Relaxed point defects in Sr4Ti3O10 (I4/mmm)

Each is one defect in a periodic cell, named by the atoms that it adds and removes. Nearby atoms may have rearranged, and its site needn't be the most stable one. Unless it was free, the lattice is the bulk crystal's, which may come from another functional.

One interstitial Ag atom (AgO50Sr20Ti15, charge +3), loosely relaxed in r2SCAN:
86
Lattice="7.8094 3.9047 0 3.9047 -7.8094 0 1.9523 1.9523 -14.0729" pbc="T T T"
O 7.812 1.945 -14.061
O 11.7 1.937 -14.06
O 3.925 1.956 -14.061
O 5.876 -0.018 -14.043
O 9.751 3.91 -14.044
Sr 7.813 -3.984 -12.158
Sr 7.79 -0.623 -12.151
Sr 3.908 0.001 -12.157
Sr 11.714 0.079 -12.156
Sr 7.837 4.521 -12.15
O 5.893 -5.773 -12.105
O 5.83 -2.044 -12.103
O 9.765 -1.958 -12.099
Ag 7.813 1.949 -12.087
O 9.788 1.941 -12.099
O 5.836 1.957 -12.099
O 5.87 -0.01 -10.164
O 9.76 3.909 -10.161
Ti 5.867 -5.835 -10.083
O 5.861 -3.908 -10.087
O 9.796 -3.917 -10.113
O 3.894 -1.963 -10.147
Ti 5.852 -1.976 -10.082
O 7.807 -2 -10.117
O 11.722 -1.91 -10.118
O 9.737 0.004 -10.112
O 3.92 1.959 -10.147
O 7.812 1.951 -10.105
Ti 9.766 -1.953 -10.046
Ti 5.775 1.953 -10
Ti 9.848 1.953 -10.001
Sr 7.797 -0.033 -8.355
Sr 3.931 -3.929 -8.328
Sr 7.79 -3.884 -8.33
Sr 3.914 0.004 -8.334
Sr 7.828 3.938 -8.347
O 5.882 -5.871 -8.161
O 5.836 -1.944 -8.161
O 9.766 -1.956 -8.146
O 5.871 1.922 -8.148
O 9.759 1.982 -8.148
O 3.902 -3.919 -5.887
O 7.807 -3.903 -5.891
O 3.905 0 -5.905
O 7.81 -0.01 -5.909
O 7.818 3.909 -5.891
Sr 5.858 -5.857 -5.693
Sr 5.844 -1.965 -5.696
Sr 9.773 -1.958 -5.686
Sr 9.76 1.946 -5.689
Sr 5.862 1.967 -5.687
Ti 3.899 -3.904 -3.978
Ti 7.808 -3.905 -3.99
Ti 3.913 0.003 -4.019
Ti 7.804 -0.007 -4.023
Ti 7.818 3.904 -3.981
O 3.908 -5.859 -3.895
O 5.854 -3.907 -3.896
O 9.768 -3.908 -3.899
O 3.901 -1.951 -3.921
O 7.808 -1.952 -3.91
O 1.965 -0.004 -3.908
O 5.86 -0.001 -3.926
O 9.753 -0.002 -3.906
O 3.908 1.949 -3.91
O 7.813 1.948 -3.927
Sr 5.843 -5.835 -2.004
O 3.874 -3.885 -1.957
O 7.812 -3.908 -1.971
Sr 1.951 -1.952 -2.022
Sr 5.852 -1.973 -1.983
Sr 9.778 -1.974 -2.005
O 3.939 -0.025 -1.961
O 7.78 0.016 -1.96
Sr 5.865 1.974 -1.982
O 7.844 3.877 -1.959
Ti 3.912 -7.78 -0.077
O 3.911 -5.862 -0.065
Ti 3.899 -3.925 -0.074
Ti 7.81 -3.901 -0.105
Ti 3.828 0.001 -0.136
Ti 7.887 0.007 -0.137
O 5.856 -3.986 -0.044
O 9.772 -3.833 -0.044
O 7.766 -1.955 -0.011
O 3.961 1.942 -0.013

One interstitial Ag atom (AgO50Sr20Ti15, charge +2, atomic moments summing to 0.9 μB), loosely relaxed in r2SCAN:
86
Lattice="7.8094 3.9047 0 3.9047 -7.8094 0 1.9523 1.9523 -14.0729" pbc="T T T"
O 5.885 -0.02 -14.043
O 9.744 3.914 -14.045
Sr 7.82 -3.992 -12.155
Sr 3.906 0 -12.153
Sr 11.708 0.088 -12.154
O 5.9 -5.769 -12.109
O 5.822 -2.048 -12.107
O 9.766 -1.955 -12.103
Sr 7.781 -0.615 -12.149
O 9.895 1.946 -12.102
O 5.729 1.951 -12.102
Ag 7.813 1.951 -12.095
Sr 7.845 4.514 -12.149
O 5.879 -0.015 -10.168
O 9.749 3.912 -10.167
Ti 5.879 -5.834 -10.081
O 5.862 -3.909 -10.081
O 9.802 -3.915 -10.12
O 3.906 -1.962 -10.115
Ti 5.839 -1.98 -10.078
O 7.811 -2.006 -10.121
Ti 9.764 -1.953 -10.055
O 11.717 -1.902 -10.122
O 9.73 0.003 -10.118
O 3.907 1.957 -10.115
Ti 5.801 1.948 -10.024
O 7.811 1.951 -9.992
Ti 9.82 1.955 -10.025
Sr 7.793 -0.031 -8.357
Sr 7.83 3.934 -8.353
Sr 3.924 -3.915 -8.335
Sr 7.801 -3.897 -8.336
Sr 3.912 0.001 -8.337
O 5.858 -5.88 -8.154
O 5.864 -1.936 -8.152
O 9.765 -1.953 -8.147
O 5.808 1.922 -8.142
O 9.82 1.981 -8.142
O 3.913 -3.923 -5.893
O 7.807 -3.902 -5.893
O 3.917 0.002 -5.897
O 7.8 -0.007 -5.905
O 7.805 3.906 -5.898
Sr 5.859 -5.855 -5.693
Sr 5.85 -1.961 -5.691
Sr 9.769 -1.956 -5.683
Sr 9.766 1.948 -5.69
Sr 5.854 1.958 -5.685
Ti 3.904 -3.903 -3.978
Ti 7.809 -3.905 -3.985
Ti 3.908 0.003 -3.996
Ti 7.809 -0.003 -4.002
Ti 7.811 3.902 -3.981
O 3.908 -5.86 -3.898
O 5.858 -3.908 -3.904
O 9.763 -3.906 -3.908
O 3.903 -1.952 -3.925
O 7.807 -1.952 -3.908
O 1.955 -0.003 -3.926
O 5.86 -0.002 -3.898
O 9.762 -0.002 -3.924
O 3.907 1.95 -3.907
O 7.812 1.948 -3.929
Sr 5.852 -5.845 -1.99
O 3.894 -3.882 -1.968
O 7.812 -3.907 -1.971
Sr 1.953 -1.952 -2.003
Sr 5.851 -1.96 -1.964
Sr 9.77 -1.965 -1.993
O 3.879 -0.026 -1.968
O 7.841 0.019 -1.969
Sr 5.866 1.961 -1.965
O 7.825 3.872 -1.97
Ti 3.923 -7.781 -0.075
O 3.911 -5.861 -0.078
Ti 3.89 -3.927 -0.072
Ti 7.81 -3.902 -0.097
Ti 3.854 -0.001 -0.106
O 5.861 -0.006 -0.125
Ti 7.863 0.008 -0.108
O 5.86 -3.99 -0.042
O 9.768 -3.828 -0.043
O 7.763 -1.954 -0.01
O 1.96 0.004 -0.033
O 9.763 -0.015 -0.033
O 3.964 1.943 -0.01

One interstitial Ag atom (AgO100Sr40Ti30, charge +1), relaxed in r2SCAN:
171
Lattice="11.7141 -3.9047 0 -3.9047 -11.7141 0 1.9523 1.9523 -14.0729" pbc="T T T"
O 5.856 -11.714 -14.057
Ti 1.952 -9.758 -14.057
O 3.904 -9.76 -14.071
Ti 5.86 -9.761 -14.07
O 1.953 -7.804 -14.059
O 9.764 -7.811 -14.055
O 0.002 -5.856 -14.054
Ti 5.855 -5.854 -14.062
O 5.856 -3.905 -14.053
Ti 5.857 -1.956 -14.053
O 11.715 -1.956 -14.055
O 1.951 -0.003 -14.06
O 7.817 -5.856 -14.041
Ti 9.763 -5.862 -14.048
O 3.894 -1.952 -14.045
Sr 3.892 -11.707 -12.151
Sr 7.799 -11.714 -12.163
Sr 0.012 -7.806 -12.163
Sr 3.922 -7.811 -12.152
Sr 0.005 -3.915 -12.155
Sr 11.714 -3.9 -12.152
O -1.923 -9.767 -12.136
O 1.947 -9.78 -12.123
O 9.739 -9.766 -12.13
O 5.859 -9.745 -12.119
Sr 7.806 -7.805 -12.14
O 5.851 -5.861 -12.112
O 9.811 -5.854 -12.09
O 1.984 -5.844 -12.125
Sr 3.903 -3.904 -12.139
Sr 7.806 -3.912 -12.132
O 1.903 -1.959 -12.095
O 9.727 -1.955 -12.123
O 5.859 -1.945 -12.115
Sr 3.9 -0.008 -12.144
O 7.803 -13.6 -10.238
O 1.948 -11.715 -10.161
O 5.83 -11.699 -10.188
O 9.762 -11.716 -10.208
O 0.002 -9.758 -10.172
O 3.904 -9.762 -10.166
O 7.809 -9.765 -10.172
Ti 9.736 -9.788 -10.186
Ti -1.927 -9.738 -10.186
O 1.979 -7.826 -10.194
O 5.862 -7.808 -10.16
O 9.781 -7.819 -10.159
O 0.007 -5.926 -10.236
Ti 1.987 -5.896 -10.181
O 3.913 -5.862 -10.162
O 7.819 -5.857 -10.167
O 1.942 -3.918 -10.151
O 5.856 -3.904 -10.16
O 9.771 -3.891 -10.152
O 3.895 -1.951 -10.17
O 7.799 -1.949 -10.163
Ti 9.725 -1.916 -10.173
O 1.935 0.01 -10.163
Ti 1.964 -9.773 -10.128
Ti 5.848 -9.753 -10.135
Ti 5.87 -5.856 -10.12
Ti 9.782 -5.855 -10.102
Ti 1.935 -1.959 -10.113
Ti 5.84 -1.953 -10.117
O 11.714 -5.855 -10.035
Sr 0.004 -4.238 -8.481
Sr 11.713 -3.577 -8.484
Sr 3.908 -11.718 -8.366
Sr 7.809 -11.679 -8.386
Sr 0.001 -7.843 -8.387
Sr 3.905 -7.804 -8.367
Sr 7.811 -7.815 -8.369
Sr 3.899 -3.915 -8.367
Sr 7.81 -3.899 -8.368
Sr 3.898 0.004 -8.368
O 1.949 -9.757 -8.184
O 5.86 -9.765 -8.184
O 9.776 -9.807 -8.203
O -1.967 -9.72 -8.205
O 1.94 -5.906 -8.196
O 5.855 -5.858 -8.176
O 5.856 -1.949 -8.176
O 9.773 -1.906 -8.196
O 9.649 -5.856 -8.126
O 2.065 -1.951 -8.128
Ag 0.002 -1.955 -7.042
O 0.044 -11.723 -5.873
O 3.908 -11.716 -5.882
O 7.805 -11.712 -5.891
O 0.009 -7.809 -5.891
O 3.906 -7.808 -5.881
O 7.768 -7.799 -5.871
O -0.011 -4.014 -5.939
O 3.95 -3.89 -5.865
O 7.761 -3.921 -5.866
O 11.719 -3.795 -5.942
Sr 5.854 -13.666 -5.7
Sr -1.943 -9.765 -5.702
Sr 1.951 -9.761 -5.698
Sr 5.859 -9.759 -5.699
Sr 9.752 -9.755 -5.702
Sr 1.957 -5.855 -5.699
Sr 5.82 -5.86 -5.684
Sr 5.888 -1.948 -5.683
Sr 9.439 -5.867 -5.584
Sr 2.278 -1.945 -5.585
Ti 7.811 -11.727 -3.951
Ti -0.003 -7.792 -3.952
Ti -0.003 -3.887 -3.957
Ti 11.717 -3.922 -3.965
O -0.002 -1.953 -4.028
O 7.811 -13.675 -3.899
Ti 0.04 -11.678 -3.891
O 1.97 -11.688 -3.888
Ti 3.916 -11.704 -3.932
O 5.861 -11.721 -3.899
O 0.004 -9.75 -3.905
O 3.906 -9.761 -3.901
O 7.804 -9.77 -3.904
O -1.952 -7.809 -3.914
O 1.951 -7.802 -3.896
Ti 3.895 -7.82 -3.931
O 5.841 -7.833 -3.886
Ti 7.768 -7.843 -3.889
O 9.746 -7.798 -3.903
O 3.909 -5.858 -3.897
O -0.002 -5.847 -3.901
O 1.959 -3.888 -3.918
Ti 3.927 -3.93 -3.885
O 5.856 -3.905 -3.851
Ti 7.784 -3.88 -3.895
O 9.751 -3.92 -3.919
O 7.804 -1.952 -3.896
O 1.966 -0.009 -3.91
O 7.742 -5.863 -3.833
O 3.972 -1.945 -3.833
O 7.82 -11.708 -1.953
O -0.008 -7.808 -1.952
O 11.704 -3.951 -1.979
O 0.008 -3.864 -1.972
Sr 5.863 -13.666 -1.929
O 0.012 -11.68 -1.948
O 3.911 -11.715 -1.949
Sr -1.952 -9.761 -1.936
Sr 5.849 -9.771 -1.911
Sr 9.764 -9.758 -1.931
Sr 1.962 -9.749 -1.915
O 3.91 -7.805 -1.943
O 7.796 -7.84 -1.938
Sr 1.948 -5.854 -1.922
Sr 5.854 -5.874 -1.905
Sr 9.754 -5.863 -1.916
O 3.874 -3.933 -1.938
O 7.828 -3.884 -1.939
Sr 1.96 -1.954 -1.915
Sr 5.854 -1.936 -1.909
O 7.81 -13.674 -0.023
O -1.951 -11.714 -0.026
O 5.859 -11.716 -0.009
Ti 7.809 -11.714 -0.016
O 3.908 -9.76 0
Ti 0.003 -7.809 -0.019
O 1.954 -7.808 -0.007
O 9.761 -7.808 -0.018
O 7.81 -5.86 -0.002
O -0.003 -5.849 -0.014
Ti -0.004 -3.902 0.001
O 5.853 -3.906 -0.013
Ti 7.805 -3.903 -0.001
O 3.902 -1.953 -0.018
Ti 0.004 -0.004 -0.018

One interstitial Al atom (AlO50Sr20Ti15, charge +3), loosely relaxed in r2SCAN:
86
Lattice="7.8094 3.9047 0 3.9047 -7.8094 0 1.9523 1.9523 -14.0729" pbc="T T T"
O 5.868 -3.921 -14.016
O 9.765 0.007 -14.021
Ti 1.972 1.955 -14.049
O 7.82 1.955 -14.004
Sr 7.819 -3.891 -12.184
O 9.768 -1.98 -12.165
Sr 3.921 -0.01 -12.175
Sr 7.788 -0.04 -12.215
Sr 11.713 -0.011 -12.173
Sr 7.822 3.931 -12.211
O 5.754 -1.92 -12.135
O 2.076 1.869 -12.144
O 5.754 1.935 -12.115
O 9.87 2.016 -12.121
O 7.814 1.947 -10.373
O 7.801 -2.008 -10.291
Ti 9.765 -1.954 -10.265
O 11.734 -1.913 -10.29
O 5.87 -3.918 -10.247
O 9.787 -3.921 -10.182
Ti 5.806 -1.99 -10.178
O 9.743 0.005 -10.212
Ti 5.908 1.944 -10.24
Ti 9.709 1.958 -10.238
Ti 5.914 -5.833 -10.147
O 5.839 -0.004 -10.147
O 9.785 3.897 -10.114
O 3.857 -1.978 -10.009
O 3.961 1.96 -9.983
Sr 7.815 -0.289 -8.57
Sr 7.792 4.178 -8.55
Sr 3.888 -3.932 -8.385
Sr 7.827 -3.867 -8.388
Sr 3.917 -0.019 -8.374
O 5.772 -5.804 -8.221
O 5.936 -2.008 -8.225
O 9.77 -1.944 -8.25
O 9.322 1.933 -8.058
O 6.341 1.937 -8.049
Al 7.835 1.94 -7.069
O 7.838 0.454 -6.077
O 7.835 3.427 -6.084
O 7.771 -3.993 -5.905
O 3.942 -3.824 -5.896
O 3.906 0 -5.873
Sr 5.9 -5.876 -5.727
Sr 5.819 -1.96 -5.73
Sr 9.768 -1.937 -5.744
Sr 5.6 1.955 -5.563
Sr 2.233 -1.956 -5.532
O 3.931 -5.911 -4.137
O 7.797 -1.907 -4.13
Ti 7.79 -3.855 -3.969
O 9.77 -3.882 -3.981
O 5.875 0.016 -3.965
Ti 3.942 -3.967 -3.943
O 5.866 -3.911 -3.896
O 1.961 -0.02 -3.907
Ti 3.918 -0.002 -3.882
Ti 7.813 0.043 -3.872
O 9.76 -0.031 -3.942
Ti 7.812 3.856 -3.858
O 3.96 -1.964 -3.816
O 7.817 1.946 -3.75
O 3.874 1.96 -3.83
O 3.909 -4.037 -1.987
O 7.843 -3.792 -1.982
O 7.769 -0.118 -1.995
O 7.788 4.016 -2.011
Sr 5.876 -5.86 -1.936
Sr 1.986 -1.972 -1.908
Sr 5.839 -1.97 -1.941
Sr 9.77 -1.954 -1.933
O 3.979 0.004 -1.946
Sr 5.842 1.975 -1.906
Ti 7.81 -3.894 -0.052
O 3.921 -1.966 -0.05
O 1.969 -0.016 -0.095
O 9.756 -0.004 -0.083
O 7.814 1.942 -0.115
Ti 3.896 -3.928 -0.023
O 5.856 -3.914 -0.016
O 9.787 -3.908 0.001
Ti 3.905 -0.001 -0.038
Ti 7.813 -0.007 -0.016
O 3.916 1.956 -0.041

One interstitial Al atom (AlO50Sr20Ti15, charge +1), loosely relaxed in r2SCAN:
86
Lattice="7.8094 3.9047 0 3.9047 -7.8094 0 1.9523 1.9523 -14.0729" pbc="T T T"
O 5.845 0.004 -14.054
O 11.695 1.943 -14.02
O 3.919 1.955 -14.024
O 5.863 3.896 -14.026
O 9.765 3.897 -14.039
Sr 7.812 -3.893 -12.197
Sr 3.907 0.002 -12.197
Sr 7.803 -0.027 -12.188
Sr 11.71 -0.015 -12.201
Sr 7.818 3.931 -12.182
O 5.864 -5.866 -12.141
O 5.852 -1.948 -12.14
O 9.759 -1.942 -12.136
O 5.987 1.918 -12.078
O 9.629 1.955 -12.087
Ti 9.757 -1.946 -10.254
Ti 5.89 -5.828 -10.234
O 5.856 -3.909 -10.25
O 9.838 -3.912 -10.165
O 7.809 -2.073 -10.226
O 3.879 -1.95 -10.222
Ti 5.82 -1.984 -10.236
O 11.711 -1.839 -10.23
O 9.682 0.002 -10.163
O 3.931 1.947 -10.213
Ti 5.864 1.95 -10.191
Ti 9.76 1.958 -10.204
O 9.723 3.931 -10.152
O 5.899 -0.039 -10.141
O 7.815 1.953 -9.821
Sr 7.813 -4.007 -8.391
Sr 3.892 -3.809 -8.393
Sr 3.903 0.001 -8.394
Sr 11.753 -3.272 -8.286
Sr 7.746 -0.633 -8.281
O 5.912 -5.755 -8.198
O 5.794 -2.07 -8.195
O 9.754 -1.953 -8.179
O 5.873 1.914 -8.159
O 9.772 1.975 -8.161
Al 7.835 1.949 -8.014
O 3.906 -3.929 -5.872
O 7.813 -3.883 -5.873
O 3.917 -0.011 -5.886
O 7.749 -0.288 -5.84
O 7.832 4.196 -5.841
Sr 5.898 -5.816 -5.678
Sr 5.818 -1.997 -5.673
Sr 5.817 1.935 -5.676
Sr 9.81 1.958 -5.669
Sr 9.755 -1.949 -5.646
O 7.809 1.948 -4.057
Ti 7.802 -0.022 -3.974
Ti 7.82 3.919 -3.972
Ti 3.898 -3.921 -3.934
O 5.855 -3.908 -3.883
Ti 7.815 -3.895 -3.942
O 9.77 -3.918 -3.892
O 3.914 -1.949 -3.888
O 1.957 -0.008 -3.901
Ti 3.906 0.001 -3.949
O 5.854 0.001 -3.863
O 9.753 0.008 -3.914
O 3.901 1.945 -3.896
O 3.906 -5.831 -3.784
O 7.816 -1.987 -3.78
Sr 1.956 -1.952 -1.951
Sr 5.865 1.953 -1.954
O 7.833 3.839 -1.952
Sr 5.862 -5.865 -1.946
O 7.81 -3.968 -1.935
O 3.867 -3.856 -1.934
Sr 5.846 -1.952 -1.947
Sr 9.766 -1.954 -1.94
O 3.876 0.007 -1.938
O 7.834 0.055 -1.949
Ti 7.81 -3.91 -0.058
O 5.856 -0.008 -0.054
Ti 7.8 0.004 -0.058
O 3.904 -5.863 -0.026
Ti 3.898 -3.9 -0.041
O 5.851 -3.907 -0.005
O 9.765 -3.907 -0.002
O 7.808 -1.955 -0.017
Ti 3.919 0.002 -0.041
Ti 7.82 3.897 -0.049

One interstitial Cl atom (ClO50Sr20Ti15, charge -1), loosely relaxed in r2SCAN:
86
Lattice="7.8094 3.9047 0 3.9047 -7.8094 0 1.9523 1.9523 -14.0729" pbc="T T T"
O 5.849 0.006 -14.055
O 3.906 -1.966 -14.016
O 3.906 1.958 -14.046
Ti 5.863 1.951 -14.026
O 5.859 3.896 -14.031
O 9.768 3.902 -14.029
O 5.783 -5.832 -12.169
Sr 7.815 -3.901 -12.171
O 5.959 -1.963 -12.162
Sr 3.892 -0.004 -12.172
Sr 11.697 -0.009 -12.178
Sr 7.827 3.898 -12.152
O 9.749 -1.924 -12.144
Sr 7.812 0.005 -12.145
O 5.951 1.938 -12.128
O 9.663 1.914 -12.139
O 3.94 -1.955 -10.4
O 3.875 1.954 -10.387
Ti 5.896 -5.845 -10.233
O 5.857 -3.905 -10.223
O 9.795 -3.905 -10.2
Ti 5.815 -1.967 -10.202
O 7.818 -2.009 -10.218
Ti 9.758 -1.957 -10.197
O 11.699 -1.903 -10.234
O 5.884 -0.01 -10.179
O 9.729 -0.009 -10.174
O 9.741 3.908 -10.208
Ti 9.752 1.94 -10.093
Ti 5.87 1.957 -10.078
O 7.81 1.95 -10.005
Sr 3.958 -3.921 -8.411
Sr 7.755 -3.895 -8.405
Sr 7.798 -0.305 -8.389
Sr 3.898 0.002 -8.425
Sr 7.829 4.202 -8.408
O 10.229 1.928 -8.294
O 5.397 1.981 -8.285
O 5.891 -5.828 -8.239
O 5.82 -1.989 -8.228
O 9.765 -1.958 -8.197
Cl 7.812 1.951 -7.047
O 3.952 -3.94 -5.871
O 7.763 -3.879 -5.867
O 3.916 -0.011 -5.903
O 11.742 -3.431 -5.826
O 7.755 -0.468 -5.807
Sr 5.875 -5.812 -5.696
Sr 2.265 -1.957 -5.704
Sr 5.84 -2.002 -5.686
Sr 9.747 -1.951 -5.678
Sr 5.555 1.94 -5.699
O 7.802 1.949 -4.094
Ti 7.803 0.01 -4.007
Ti 7.816 3.891 -4.035
Ti 3.914 -3.951 -3.889
Ti 7.802 -3.867 -3.892
O 9.759 -3.933 -3.934
O 3.961 -1.943 -3.869
O 1.951 -0.042 -3.918
Ti 3.902 -0.002 -3.873
O 5.854 0.033 -3.87
O 9.769 0.024 -3.948
O 3.845 1.938 -3.881
O 5.855 -3.909 -3.847
O 3.903 -5.825 -3.712
O 7.806 -1.994 -3.701
O 3.866 0.006 -1.954
O 7.862 0.085 -1.96
O 7.817 3.811 -1.971
Sr 5.867 -5.882 -1.93
O 7.842 -4.012 -1.941
O 3.846 -3.82 -1.936
Sr 1.943 -1.958 -1.946
Sr 5.844 -1.933 -1.924
Sr 9.756 -1.943 -1.931
Sr 5.871 1.946 -1.948
O 3.91 -5.857 -0.065
O 5.865 -3.904 -0.07
O 7.81 -1.959 -0.066
O 5.855 -0.003 -0.082
Ti 7.804 3.897 -0.059
Ti 3.908 -3.9 -0.011
Ti 7.81 -3.914 -0.028
O 9.758 -3.905 -0.033
Ti 7.804 0.002 -0.011

One interstitial Cl atom (ClO50Sr20Ti15, charge +1), loosely relaxed in r2SCAN:
86
Lattice="7.8094 3.9047 0 3.9047 -7.8094 0 1.9523 1.9523 -14.0729" pbc="T T T"
O 11.742 -1.948 -14.071
O 3.939 1.967 -14.067
O 5.875 -3.893 -14.033
O 3.907 -1.942 -14.005
O 5.885 3.906 -14.045
Sr 7.795 -3.838 -12.217
Sr 3.881 -0.037 -12.208
Sr 7.872 -0.049 -12.231
Sr 11.736 0.004 -12.18
O 5.985 1.903 -12.212
Sr 7.876 3.959 -12.213
O 5.905 -5.86 -12.124
O 5.906 -1.885 -12.144
O 9.756 -1.925 -12.148
O 9.627 1.966 -12.114
Ti 5.869 1.951 -10.456
O 9.774 -3.912 -10.256
O 3.891 -1.957 -10.265
O 11.729 -1.927 -10.254
Ti 5.912 -5.827 -10.186
O 5.873 -3.876 -10.233
Ti 9.813 -1.977 -10.216
Ti 5.88 -1.917 -10.209
O 7.82 -1.934 -10.205
O 5.837 0.034 -10.192
O 9.757 0.006 -10.201
Ti 9.771 1.934 -10.158
O 3.961 1.982 -10.177
O 9.778 3.922 -10.181
O 7.751 1.967 -9.954
Sr 3.939 -3.882 -8.42
Sr 7.72 -3.778 -8.4
Sr 7.977 -0.164 -8.394
Sr 3.847 -0.138 -8.4
Sr 7.965 4.103 -8.401
O 5.786 -5.786 -8.229
O 9.809 -1.977 -8.22
O 5.854 -1.931 -8.227
O 9.842 1.927 -8.205
Cl 6.076 1.977 -8.045
O 4.592 1.954 -7.313
O 3.956 -3.878 -5.903
O 7.754 -3.654 -5.851
O 3.836 -0.22 -5.869
O 7.828 -0.017 -5.87
O 7.854 3.899 -5.886
Sr 5.933 -5.819 -5.749
Sr 9.802 -1.967 -5.716
Sr 5.873 -1.921 -5.719
Sr 9.766 1.932 -5.725
Sr 5.993 1.959 -5.367
Ti 3.945 -3.888 -3.98
Ti 7.833 -3.872 -3.975
Ti 3.919 -0.02 -4.012
O 3.922 1.97 -4.025
O 3.955 -5.845 -3.943
O 5.877 -3.892 -3.869
O 9.793 -3.874 -3.895
O 1.981 0.034 -3.89
O 5.878 -0.004 -3.881
Ti 7.881 -0.027 -3.926
O 9.798 -0.024 -3.941
Ti 7.889 3.952 -3.947
O 3.915 -1.964 -3.815
O 7.839 -1.926 -3.798
O 7.896 1.967 -3.839
Sr 5.877 -5.822 -1.974
O 3.871 -3.971 -1.953
O 7.842 -3.955 -1.957
Sr 1.96 -1.961 -1.964
Sr 5.89 -1.957 -1.969
O 3.894 0.089 -1.996
Sr 9.796 -1.958 -1.944
O 7.884 0.033 -1.944
Sr 5.911 1.978 -1.92
O 7.838 3.953 -1.944
Ti 3.926 0.01 -0.155
Ti 3.911 -3.888 -0.057
Ti 7.838 -3.913 -0.054
O 3.915 -1.939 -0.097
O 5.874 0.005 -0.109
Ti 3.946 -7.785 -0.027
O 5.872 -3.895 -0.038
O 7.83 -1.949 -0.03
Ti 7.815 -0.004 -0.035
O 7.828 1.967 -0.005

One interstitial P atom (O50PSr20Ti15, charge -1), loosely relaxed in r2SCAN:
86
Lattice="7.8094 3.9047 0 3.9047 -7.8094 0 1.9523 1.9523 -14.0729" pbc="T T T"
O 7.834 -1.965 -14.061
O 5.882 3.903 -14.053
O 5.886 -3.904 -14.041
O 7.825 1.947 -14.021
O 5.93 -5.899 -12.213
Sr 7.835 -3.883 -12.18
O 5.826 -1.85 -12.175
Sr 3.907 -0.021 -12.187
Sr 7.806 0.005 -12.159
Sr 11.686 0.032 -12.188
O 9.822 1.895 -12.169
Sr 7.771 3.887 -12.175
O 9.807 -1.958 -12.139
O 5.776 1.928 -12.124
O 5.848 -3.872 -10.383
Ti 5.831 -5.86 -10.316
O 7.798 -1.944 -10.296
O 7.801 1.917 -10.258
O 9.729 3.864 -10.349
O 9.765 -3.915 -10.188
Ti 5.864 -1.987 -10.199
O 11.717 -1.953 -10.195
O 3.906 -1.935 -10.203
Ti 9.765 -1.931 -10.154
O 5.852 0.005 -10.179
O 9.773 -0.007 -10.208
Ti 9.749 1.983 -10.194
O 3.865 1.944 -10.063
Ti 5.827 1.926 -10.144
Sr 3.853 -3.803 -8.375
Sr 7.891 -3.803 -8.38
Sr 3.994 -0.114 -8.371
Sr 7.815 0.001 -8.417
Sr 7.766 3.791 -8.377
O 5.904 -1.987 -8.227
O 9.572 -1.907 -8.245
O 5.934 1.919 -8.196
O 9.747 1.97 -8.227
P 5.877 -5.857 -7.975
O 12.205 -1.959 -7.225
O 7.962 -3.853 -5.85
O 7.852 0.03 -5.892
O 3.852 -3.593 -5.816
Sr 9.945 -1.946 -5.809
O 4.01 -0.133 -5.837
O 7.711 3.618 -5.814
Sr 5.91 -1.978 -5.717
Sr 5.85 1.917 -5.713
Sr 9.774 1.996 -5.715
Sr 5.982 -5.849 -5.369
O 3.931 -5.855 -4.001
Ti 7.858 0.002 -3.96
Ti 7.822 3.87 -3.958
Ti 3.928 -3.859 -3.946
O 5.907 -3.866 -3.907
Ti 7.903 -3.855 -3.942
O 7.884 -1.948 -3.901
O 1.99 -0.025 -3.891
Ti 3.981 -0.036 -3.916
O 5.914 -0.047 -3.903
O 9.795 0.003 -3.867
O 4.014 1.947 -3.876
O 9.81 -3.888 -3.806
O 7.836 1.917 -3.777
O 3.939 -1.938 -3.713
O 3.956 -3.987 -1.956
Sr 9.785 -1.925 -1.956
O 7.86 3.963 -1.967
Sr 5.891 -5.837 -1.905
O 7.812 -3.914 -1.944
Sr 5.894 -1.96 -1.934
Sr 1.963 -1.95 -1.943
O 7.799 -0.073 -1.944
O 3.973 0.07 -1.939
Sr 5.856 1.945 -1.944
O 1.976 -3.903 -0.053
Ti 11.708 -3.889 -0.075
O 3.942 -1.947 -0.086
O 1.981 -0.009 -0.071
O 7.833 1.941 -0.065
Ti 3.903 -3.895 -0.024
Ti 7.814 -3.885 -0.012
O 9.794 -3.916 -0.032
O 7.839 -1.971 -0.014
Ti 3.894 0.005 -0.021
Ti 7.801 0.013 -0.033
